Relaxed structures from a DFT study of P on In's site near the interface of Al2O3 on In-terminated InP(001)

They can include metastable forms and reference structures, such as a clean host or a free molecule. Learned potentials proposed many of the starting structures, and made any amorphous part.

A periodic cell (Al58H2In55O98P49), relaxed in r2SCAN:
262
Lattice="11.8136 0 0 0 11.8136 0 0.3338 0.4991 31.6408" pbc="T T T"
In 6.449 5.763 -0.003
In 0.517 0.156 0.089
In 8.97 3.081 0.141
O 7.881 10.862 0.13
In 2.76 3.342 0.224
In 11.494 6.324 0.166
In 6.053 0.057 0.445
In 8.921 9.252 0.936
In 2.939 9.091 0.998
P 4.52 4.789 1.53
P 7.407 1.801 1.692
P 10.281 4.665 1.683
P 1.549 1.744 1.818
P 1.355 7.419 1.834
P 7.305 7.51 1.766
P 10.649 10.805 1.857
P 4.541 10.648 2.041
In 5.89 3.302 3.124
In 8.961 0.33 3.194
In 11.815 3.218 3.177
In 3.062 6.085 3.212
In 8.842 6.107 3.238
In 0.05 9.126 3.3
In 2.968 0.347 3.379
In 5.969 9.004 3.372
P 4.545 1.795 4.715
P 10.369 1.79 4.735
P 1.55 4.627 4.67
P 7.382 4.653 4.716
P 10.366 7.59 4.683
P 7.507 10.582 4.667
P 4.42 7.59 4.777
P 1.552 10.571 4.774
In 5.997 0.239 6.145
In 0.076 6.135 6.138
In 11.843 0.257 6.176
In 3.009 3.188 6.199
In 8.881 3.219 6.21
In 5.952 6.13 6.217
In 8.935 9.088 6.176
In 3.001 9.11 6.257
P 10.407 4.684 7.64
P 10.396 10.564 7.649
P 1.534 1.702 7.658
P 7.436 1.705 7.662
P 4.485 4.647 7.674
P 1.508 7.609 7.664
P 7.455 7.619 7.653
P 4.511 10.601 7.655
In 3.005 0.23 9.149
In 8.916 0.221 9.116
In 11.863 3.186 9.119
In 3.005 6.131 9.11
In 8.949 6.151 9.136
In 5.976 9.102 9.114
In 11.85 9.087 9.143
In 5.965 3.175 9.151
P 4.522 7.576 10.549
P 4.487 1.704 10.621
P 10.4 1.684 10.578
P 7.489 4.643 10.595
P 1.524 4.677 10.578
P 1.509 10.559 10.613
P 7.442 10.57 10.59
P 10.405 7.611 10.651
In 2.994 3.211 12.048
In 3.012 9.02 11.988
In 5.988 0.231 12.086
In 11.829 0.218 12.109
In 8.946 3.141 12.078
In 6.023 6.139 12.051
In 11.905 6.122 12.118
In 8.887 9.093 12.081
P 4.458 10.502 13.423
P 1.478 1.774 13.503
P 4.539 4.657 13.487
P 7.444 1.727 13.578
P 10.435 4.598 13.556
P 1.61 7.598 13.571
P 7.441 7.617 13.581
P 10.296 10.58 13.591
In 3.062 0.3 14.81
In 3.094 6.061 15.018
In 9.033 6.155 14.984
In 11.786 9.008 14.951
In 5.92 9.143 14.99
In 5.822 3.102 15.051
In 11.9 3.207 15.137
In 8.79 12.025 15.138
P 1.391 10.761 16.245
P 4.866 1.146 16.326
P 2.008 4.282 16.465
P 7.432 4.682 16.459
P 10.714 7.309 16.492
P 4.605 7.578 16.549
P 10.423 1.616 16.587
P 7.215 10.57 16.655
In 9.047 8.949 17.209
In 2.855 9.135 17.426
In 8.714 2.98 17.77
In 3.301 2.157 17.909
In 6.481 6.493 17.978
In 0.338 0.375 18.146
O 1.476 7.779 18.34
In 1.479 5.735 18.377
O 1.338 2.116 18.703
O 7.916 7.795 18.662
O 9.233 10.124 18.948
O 4.445 3.293 19.176
O 2.315 10.116 19.239
P 6.593 10.742 19.172
O 7.112 0.347 19.44
H 8.417 2.68 19.445
O 5.085 10.516 19.459
O 3.252 5.926 19.702
O 3.595 0.909 19.782
Al 1.199 8.719 19.794
O 0.629 4.604 19.93
O 5.979 5.837 19.925
Al 4.557 4.784 19.981
Al 8.069 8.986 19.959
O 11.579 11.888 20.11
Al 1.032 2.907 20.242
O 11.502 9.417 20.234
Al 3.474 11.048 20.178
Al 10.243 10.695 20.255
Al 4.258 2.243 20.791
O 11.869 7.077 20.773
Al 7.78 1.27 20.932
O 11.298 2.508 21.023
O 6.169 2.15 21.109
O 2.338 8.331 21.106
Al 3.048 6.781 21.217
O 9.413 0.363 21.251
O 2.483 2.985 21.266
O 7.189 8.089 21.338
O 9.297 9.391 21.306
Al 0.378 5.529 21.402
Al 6.156 6.662 21.515
O 4.676 4.016 21.598
Al 10.958 8.345 21.591
O 8.441 2.999 21.741
Al 11.313 0.834 21.786
O 2.974 10.716 21.915
Al 6.653 3.625 22.128
Al 10.156 3.276 22.169
O 2.051 5.649 22.178
O 4.513 6.859 22.151
O 7.21 11.943 22.253
O 4.194 1.153 22.37
O 10.819 4.927 22.38
O 1.144 0.954 22.587
Al 2.981 4.083 22.625
O 6.866 5.399 22.552
Al 2.106 9.271 22.605
O 9.83 7.447 22.695
Al 8.366 8.511 22.688
O 0.296 9.05 22.793
Al 5.846 1.054 22.882
Al 8.864 11.549 23.021
Al 2.744 12.137 23.028
O 10.763 11.423 23.11
O 10.874 2.322 23.483
O 6.402 2.665 23.596
Al 10.181 6.042 23.677
O 1.522 3.749 23.803
O 2.865 8.143 23.782
O 8.54 9.949 23.786
O 4.074 4.738 23.906
Al 0.945 2.073 23.988
Al 3.756 6.565 24.013
O 7.54 7.701 24.049
Al 11.742 10.29 24.012
O 8.751 1.098 24.199
O 1.774 10.408 24.239
Al 7.124 6.013 24.252
O 8.857 5.212 24.458
O 6.048 0.45 24.645
O 2.716 1.258 24.568
O 11.659 6.375 24.607
Al 7.241 1.744 24.83
Al 1.116 5.13 24.9
O 5.271 6.858 24.856
Al 10.197 1.678 25.152
Al 2.378 9.023 25.243
Al 8.148 8.978 25.281
O 11.983 1.411 25.425
Al 4.977 4.508 25.398
O 6.709 4.755 25.428
O 2.549 5.992 25.401
O 10.946 9.631 25.431
O 6.336 9.594 25.565
O 9.418 7.625 25.743
Al 8.445 4.158 25.916
Al 11.328 7.809 25.87
O 10.152 3.359 26.005
Al 5.383 8.189 26.037
Al 3.637 1.386 26.082
Al 6.025 11.247 26.105
O 4.572 2.94 26.157
O 7.774 2.519 26.258
O 1.211 8.361 26.363
O 3.706 8.778 26.356
O 9.675 0.502 26.533
O 0.996 4.302 26.48
O 4.505 11.805 26.783
O 8.548 9.757 26.886
Al 10.225 10.558 26.912
Al 0.709 1 27.017
O 4.458 5.321 27.001
Al 2.583 5.106 27.164
O 11.066 6.576 27.199
Al 9.3 6.679 27.232
O 6.537 7.474 27.229
O 2.347 1.462 27.33
Al 11.364 3.624 27.273
O 12.03 11.199 27.259
O 8.605 5.088 27.444
O 6.887 12.116 27.431
Al 8.371 1.32 27.629
Al 2.568 8.11 27.738
Al 4.779 3.652 27.914
O 11.501 2.023 28.062
O 1.891 6.455 28.109
Al 7.624 8.89 28.247
Al 5.527 6.346 28.251
O 3.04 3.815 28.391
O 10.772 9.464 28.431
O 4.127 7.555 28.524
O 4.855 2.085 28.649
O 6.123 4.651 28.646
Al 12.053 6.17 28.567
O 6.041 9.712 28.583
Al 5.343 12.174 28.562
O 8.816 7.511 28.65
O 8.516 2.719 28.775
O 11.631 4.469 28.844
Al 0.385 10.384 28.787
Al 7.852 4.301 28.92
O 1.977 9.539 28.85
Al 3.033 1.941 28.965
O 9.186 12.167 29.071
Al 10.65 1.242 29.443
O 3.647 11.969 29.366
Al 5.145 8.578 29.549
Al 9.976 8.432 29.685
O 11.452 7.159 29.808
O 8.431 9.573 29.756
O 6.109 7.128 29.906
O 11.781 11.73 29.912
Al 2.993 10.515 29.979
Al 8.024 11.238 30.02
O 6.415 12.03 30.036
O 1.707 2.18 30.158
Al 0.544 3.527 30.195
O 8.11 4.886 30.614
O 10.891 2.514 30.735
O 4.154 9.387 30.704
H 4.266 3.011 30.867
O 1.273 4.778 31.198
O 10.338 8.466 31.436
O 2.085 10.832 31.44

A periodic cell (Al58H2In55O98P49, charge -1, net moment 1 μB), relaxed in r2SCAN:
262
Lattice="11.8136 0 0 0 11.8136 0 0.3338 0.4991 31.6408" pbc="T T T"
In 6.476 5.685 0.015
In 0.489 0.137 0.075
O 7.866 10.852 0.093
In 8.998 3.036 0.151
In 2.756 3.281 0.203
In 11.516 6.278 0.169
In 6.045 0.058 0.397
In 8.904 9.226 0.865
In 2.928 9.104 1.021
P 4.505 4.751 1.514
P 7.393 1.786 1.68
P 10.277 4.648 1.689
P 7.3 7.491 1.744
P 1.524 1.721 1.814
P 1.347 7.416 1.834
P 10.619 10.783 1.829
P 4.545 10.667 2.03
In 5.878 3.288 3.119
In 8.947 0.316 3.169
In 11.807 3.205 3.174
In 3.059 6.075 3.187
In 8.832 6.106 3.232
In 5.964 9 3.34
In 11.836 9.124 3.286
In 2.955 0.343 3.374
P 1.532 4.636 4.648
P 7.485 10.588 4.639
P 4.52 1.802 4.711
P 10.339 1.788 4.716
P 7.356 4.66 4.709
P 4.4 7.598 4.745
P 10.337 7.603 4.679
P 1.523 10.574 4.766
In 5.983 0.244 6.121
In 11.871 6.144 6.112
In 11.813 0.271 6.166
In 2.983 3.208 6.185
In 8.858 3.223 6.197
In 5.919 6.148 6.202
In 2.978 9.109 6.239
In 8.901 9.114 6.163
P 1.494 1.739 7.636
P 7.402 1.718 7.647
P 10.377 4.708 7.61
P 1.478 7.614 7.644
P 7.398 7.666 7.63
P 4.49 10.615 7.62
P 10.349 10.598 7.639
P 4.437 4.681 7.663
In 2.982 0.255 9.092
In 8.881 0.259 9.132
In 5.923 3.2 9.119
In 11.839 3.237 9.112
In 2.953 6.146 9.128
In 8.909 6.198 9.079
In 5.926 9.136 9.127
In 11.805 9.099 9.103
P 7.425 4.719 10.516
P 1.478 10.587 10.523
P 4.424 1.744 10.576
P 10.358 1.763 10.565
P 1.466 4.718 10.624
P 4.437 7.633 10.559
P 10.358 7.633 10.608
P 7.404 10.599 10.604
In 11.835 0.256 12.014
In 8.918 3.305 12.021
In 5.956 6.173 12.014
In 2.878 9.054 11.996
In 5.925 0.295 12.052
In 2.942 3.208 12.067
In 8.868 9.103 12.08
In 11.82 6.188 12.157
P 7.401 1.864 13.431
P 4.385 10.539 13.36
P 1.427 1.759 13.504
P 4.461 4.716 13.467
P 10.346 10.615 13.479
P 10.356 4.696 13.621
P 7.423 7.586 13.55
P 1.436 7.72 13.641
In 2.9 11.978 14.815
In 8.958 0.446 14.859
In 5.838 9.098 14.851
In 5.968 3.318 14.979
In 2.964 6.129 14.958
In 11.73 3.109 15.143
In 8.926 6.189 15.144
In 11.674 9.197 15.152
P 4.6 1.496 16.143
P 7.196 10.851 16.064
P 1.622 4.564 16.415
P 4.52 7.57 16.431
P 1.412 10.799 16.494
P 10.444 1.476 16.604
P 7.425 4.675 16.652
P 10.308 7.682 16.713
In 2.756 8.947 17.505
P 5.898 12.026 17.505
In 3.054 2.858 17.602
In 8.619 9.366 17.555
In 8.547 2.603 17.791
In 6.256 6.525 18.007
O 6.906 1.258 18.055
In 0.212 5.905 18.129
O 1.36 7.675 18.405
O 7.117 8.286 18.598
O 1.417 2.137 18.737
In 1.421 11.873 18.956
O 4.386 3.185 19.16
O 2.394 9.98 19.399
O 8.505 10.349 19.451
H 8.689 2.324 19.562
O 3.521 5.947 19.666
O 3.497 0.56 19.868
O 0.671 4.7 19.921
Al 1.017 8.519 19.897
Al 4.663 4.701 19.98
O 6.145 5.736 19.981
O 11.214 9.299 19.994
Al 6.966 9.385 20.012
Al 1.055 3.012 20.218
O 5.364 10.016 20.193
Al 10.084 10.716 20.347
O 11.677 11.721 20.332
Al 3.793 10.694 20.409
Al 4.18 2.085 20.683
O 11.842 7.156 20.85
O 6.324 2.101 21.015
O 11.389 2.518 21.037
Al 8.048 1.49 21.097
Al 3.172 6.764 21.126
O 2.527 2.945 21.237
O 2.308 8.256 21.151
O 9.567 0.505 21.34
Al 0.477 5.595 21.404
O 7.188 8.199 21.399
Al 6.22 6.683 21.535
O 4.759 3.915 21.578
Al 10.853 8.455 21.625
O 8.538 3.115 21.842
O 9.497 9.73 21.765
Al 11.382 0.845 21.88
Al 6.628 3.631 22.1
O 2.158 5.637 22.13
O 3.077 10.595 22.099
O 7.35 11.918 22.14
Al 10.277 3.319 22.188
O 4.575 6.892 22.18
O 4.282 1.099 22.288
O 10.931 4.967 22.394
O 1.238 0.925 22.613
Al 3.051 4.053 22.591
O 6.9 5.394 22.558
O 9.784 7.447 22.683
Al 8.371 8.599 22.745
O 0.298 9.139 22.721
Al 2.112 9.197 22.666
Al 5.951 0.99 22.757
Al 8.963 11.428 23.017
Al 2.844 12.126 23.01
O 10.822 11.522 23.342
O 10.974 2.322 23.476
O 6.435 2.602 23.525
Al 10.225 6.058 23.66
O 1.587 3.736 23.786
O 2.833 8.064 23.847
O 4.128 4.724 23.863
Al 1.04 2.052 24.003
Al 3.78 6.533 23.955
O 8.459 9.968 23.964
O 8.782 1.088 24.139
O 7.527 7.672 24.068
Al 11.77 10.266 24.072
Al 7.242 5.956 24.232
O 1.749 10.311 24.361
O 2.806 1.255 24.541
O 8.933 5.173 24.45
O 11.694 6.376 24.618
O 6.107 12.191 24.557
Al 7.273 1.702 24.767
Al 1.141 5.091 24.899
O 5.227 6.762 24.939
Al 10.259 1.576 25.073
Al 2.365 8.941 25.316
O 12.052 1.407 25.436
Al 4.994 4.639 25.409
O 6.757 4.734 25.414
O 2.592 5.901 25.427
Al 8.108 8.913 25.356
O 10.953 9.54 25.456
O 6.298 9.522 25.631
O 9.396 7.561 25.783
Al 8.476 4.086 25.898
Al 11.328 7.755 25.915
O 10.155 3.266 25.987
Al 6.039 11.217 26.037
Al 3.684 1.418 26.068
O 4.574 3.005 26.138
Al 5.359 8.113 26.093
O 7.755 2.46 26.232
O 1.207 8.279 26.447
O 3.694 8.71 26.431
O 9.698 0.428 26.483
O 0.991 4.258 26.476
O 4.539 11.813 26.735
Al 10.222 10.492 26.914
Al 0.739 0.944 27.017
O 8.546 9.686 26.951
O 4.477 5.329 27.075
Al 11.365 3.547 27.247
Al 2.593 5.058 27.167
O 11.06 6.503 27.216
O 2.375 1.433 27.31
Al 9.297 6.608 27.26
O 6.531 7.43 27.291
O 12.041 11.147 27.265
O 8.622 5.008 27.443
O 6.905 12.046 27.395
Al 8.389 1.254 27.567
Al 2.568 8.048 27.806
Al 4.798 3.633 27.899
O 11.517 1.959 28.063
O 1.903 6.382 28.15
Al 5.529 6.305 28.321
Al 7.633 8.815 28.3
O 3.054 3.77 28.398
O 10.79 9.394 28.439
Al 5.361 12.144 28.512
O 4.871 2.051 28.61
Al 12.057 6.091 28.571
O 4.124 7.519 28.616
O 6.147 4.599 28.677
O 8.824 7.433 28.691
O 6.085 9.666 28.684
O 8.559 2.638 28.752
O 11.624 4.394 28.831
Al 0.386 10.338 28.796
Al 3.054 1.903 28.943
Al 7.876 4.218 28.912
O 1.977 9.497 28.898
O 9.189 12.077 29.017
O 3.668 11.927 29.332
Al 10.623 1.191 29.419
Al 5.156 8.54 29.618
Al 10.005 8.364 29.696
O 11.454 7.079 29.816
O 8.468 9.507 29.809
O 11.762 11.685 29.914
O 6.119 7.082 29.96
Al 3.007 10.495 29.989
Al 8.007 11.181 29.979
O 6.424 12.028 29.997
O 1.729 2.132 30.15
Al 0.548 3.464 30.173
O 8.133 4.813 30.611
O 10.897 2.449 30.735
O 4.159 9.377 30.749
H 4.292 2.927 30.895
O 1.268 4.717 31.185
O 10.386 8.426 31.446
O 2.103 10.849 31.446

A periodic cell (Al58H2In55O98P49, charge -1, net moment 1 μB), relaxed in r2SCAN:
262
Lattice="11.8136 0 0 0 11.8136 0 0.3338 0.4991 31.6408" pbc="T T T"
In 6.454 5.738 0.006
In 0.514 0.141 0.089
In 8.981 3.06 0.134
O 7.888 10.86 0.128
In 2.767 3.324 0.223
In 11.499 6.315 0.168
In 6.061 0.057 0.441
In 8.93 9.247 0.926
In 2.945 9.092 1.018
P 4.521 4.779 1.534
P 7.412 1.8 1.694
P 10.284 4.657 1.68
P 1.553 1.734 1.819
P 1.355 7.417 1.839
P 7.316 7.504 1.759
P 10.653 10.801 1.858
P 4.551 10.655 2.044
In 5.9 3.305 3.132
In 8.973 0.335 3.192
In 11.827 3.22 3.174
In 3.07 6.088 3.212
In 8.852 6.109 3.241
In 0.057 9.13 3.309
In 2.978 0.355 3.387
In 5.986 9.008 3.365
P 4.552 1.806 4.723
P 10.378 1.799 4.73
P 1.554 4.636 4.666
P 7.387 4.663 4.722
P 10.368 7.6 4.69
P 7.519 10.59 4.657
P 4.429 7.601 4.764
P 1.56 10.579 4.779
In 6.019 0.25 6.142
In 0.087 6.147 6.141
In 11.853 0.276 6.182
In 3.018 3.212 6.205
In 8.896 3.23 6.212
In 5.956 6.151 6.22
In 8.941 9.111 6.184
In 3.021 9.123 6.258
P 10.414 4.7 7.638
P 4.538 10.616 7.646
P 1.543 1.729 7.656
P 7.452 1.717 7.659
P 4.483 4.68 7.68
P 1.527 7.621 7.655
P 7.445 7.654 7.651
P 10.4 10.592 7.652
In 3.042 0.263 9.128
In 8.931 0.251 9.144
In 5.977 3.199 9.135
In 11.879 3.216 9.132
In 3.012 6.164 9.143
In 8.945 6.182 9.118
In 5.983 9.132 9.149
In 11.873 9.11 9.126
P 4.503 1.742 10.606
P 10.413 1.731 10.594
P 1.526 4.709 10.604
P 7.472 4.691 10.564
P 4.507 7.628 10.589
P 10.42 7.632 10.607
P 1.55 10.588 10.562
P 7.461 10.597 10.617
In 2.992 9.088 12.04
In 11.903 0.246 12.066
In 6.004 0.29 12.1
In 3.025 3.243 12.063
In 8.947 3.234 12.065
In 6.006 6.157 12.068
In 11.879 6.164 12.13
In 8.942 9.108 12.081
P 4.474 10.566 13.441
P 1.525 1.785 13.496
P 7.482 1.803 13.54
P 4.523 4.695 13.531
P 7.51 7.588 13.539
P 10.426 10.581 13.523
P 10.419 4.663 13.592
P 1.539 7.66 13.592
In 3.089 0.338 14.883
In 6.074 9.213 14.896
In 8.94 0.263 14.99
In 3.035 6.136 15.012
In 5.912 3.164 15.076
In 11.901 3.193 15.096
In 8.957 6.125 15.099
In 11.79 9.074 15.082
P 1.446 10.769 16.34
P 4.696 1.444 16.442
P 4.625 7.629 16.381
P 7.296 10.816 16.36
P 1.602 4.69 16.544
P 10.446 1.689 16.573
P 7.465 4.647 16.589
P 10.482 7.49 16.674
In 2.931 9.091 17.425
In 8.744 9.14 17.418
In 3.058 2.879 17.586
In 6.275 6.429 17.93
In 0.296 0.444 18.122
In 9.236 3.413 18.062
In 0.362 6.094 18.354
O 1.467 7.87 18.351
O 7.238 8.111 18.559
O 1.52 1.991 18.788
P 5.701 11.724 18.912
O 4.356 3.235 19.199
O 2.631 10.063 19.343
O 8.645 10.126 19.324
O 6.995 0.54 19.42
H 8.541 2.454 19.403
O 3.36 5.965 19.669
Al 1.26 8.884 19.751
O 4.411 0.493 19.884
O 0.652 4.568 19.893
Al 7.178 9.224 19.921
Al 4.556 4.772 19.988
O 6.039 5.773 19.958
O 11.403 9.322 20.031
O 5.579 10.156 20.008
O 11.477 11.774 20.058
Al 1.081 2.891 20.227
Al 10.064 10.604 20.298
Al 3.854 10.66 20.454
O 11.69 6.939 20.641
Al 4.345 2.244 20.793
Al 7.82 1.335 20.896
O 11.356 2.446 21.019
Al 3.041 6.756 21.149
O 2.225 8.285 21.136
O 6.206 2.227 21.15
O 9.421 0.411 21.283
O 2.525 2.869 21.261
Al 0.386 5.472 21.373
O 7.13 8.168 21.384
Al 6.14 6.665 21.527
Al 10.901 8.307 21.51
O 4.648 4.012 21.605
O 9.503 9.514 21.606
Al 11.311 0.751 21.735
O 8.477 3.041 21.791
O 2.046 5.61 22.132
O 3.092 10.598 22.074
Al 10.202 3.228 22.163
Al 6.729 3.651 22.172
O 4.486 6.886 22.157
O 7.221 11.966 22.219
O 4.21 1.15 22.361
O 10.867 4.867 22.395
O 1.163 0.87 22.563
Al 3 4.049 22.598
O 6.86 5.422 22.579
O 9.797 7.358 22.649
Al 8.415 8.546 22.693
O 0.256 9.018 22.713
Al 2.059 9.194 22.669
Al 5.875 1.071 22.872
Al 8.87 11.524 23.008
Al 2.779 12.121 23.028
O 10.768 11.454 23.169
O 10.906 2.315 23.5
O 6.413 2.674 23.625
Al 10.182 5.987 23.648
O 1.547 3.698 23.786
O 2.812 8.069 23.825
O 4.076 4.72 23.902
O 8.486 9.976 23.864
Al 0.93 2.024 23.955
Al 3.761 6.536 23.996
O 7.55 7.704 24.046
Al 11.681 10.218 23.983
O 8.753 1.097 24.194
Al 7.138 6.022 24.273
O 1.69 10.299 24.271
O 8.859 5.189 24.471
O 6.054 0.438 24.637
O 2.726 1.191 24.572
O 11.645 6.335 24.612
Al 7.253 1.726 24.837
Al 1.112 5.079 24.885
O 5.261 6.847 24.866
Al 10.211 1.639 25.133
Al 2.323 8.954 25.283
Al 8.117 8.959 25.301
O 11.997 1.394 25.428
Al 4.976 4.489 25.396
O 6.707 4.754 25.442
O 2.541 5.936 25.41
O 10.919 9.564 25.427
O 6.302 9.565 25.596
O 9.382 7.593 25.785
Al 8.439 4.13 25.92
Al 11.292 7.75 25.886
O 10.135 3.315 26.016
Al 3.638 1.354 26.082
Al 5.35 8.163 26.06
Al 6.027 11.231 26.093
O 4.561 2.918 26.154
O 7.751 2.498 26.281
O 1.17 8.297 26.416
O 3.666 8.733 26.386
O 9.672 0.467 26.526
O 0.983 4.257 26.472
O 4.51 11.778 26.784
O 8.525 9.731 26.912
Al 10.209 10.517 26.901
Al 0.708 0.955 27.009
O 4.451 5.292 27.011
Al 2.569 5.066 27.153
O 11.037 6.512 27.211
O 2.345 1.416 27.329
Al 11.358 3.577 27.267
Al 9.274 6.639 27.258
O 6.509 7.45 27.253
O 12.021 11.155 27.253
O 6.888 12.082 27.435
O 8.584 5.048 27.461
Al 8.371 1.291 27.626
Al 2.544 8.06 27.77
Al 4.768 3.62 27.912
O 11.503 1.979 28.063
O 1.879 6.399 28.129
Al 5.508 6.311 28.267
Al 7.607 8.861 28.265
O 3.027 3.773 28.386
O 10.759 9.425 28.432
O 4.848 2.05 28.647
Al 12.036 6.119 28.571
O 4.106 7.517 28.557
O 6.028 9.685 28.619
Al 5.342 12.136 28.559
O 6.105 4.615 28.665
O 8.794 7.477 28.676
O 8.508 2.678 28.796
O 11.626 4.418 28.845
Al 0.371 10.347 28.785
Al 7.836 4.259 28.928
O 1.959 9.5 28.876
Al 3.03 1.9 28.958
O 9.188 12.131 29.067
Al 10.651 1.204 29.442
O 3.645 11.929 29.364
Al 5.13 8.544 29.57
Al 9.967 8.402 29.69
O 11.429 7.109 29.812
O 8.424 9.545 29.777
O 6.096 7.095 29.924
O 11.781 11.693 29.914
Al 2.982 10.484 29.99
Al 8.02 11.215 30.019
O 6.414 12.012 30.037
O 1.714 2.143 30.162
Al 0.552 3.491 30.193
O 8.105 4.857 30.619
O 10.899 2.474 30.741
O 4.139 9.357 30.723
H 4.28 2.997 30.873
O 1.277 4.746 31.195
O 10.363 8.467 31.434
O 2.09 10.825 31.456
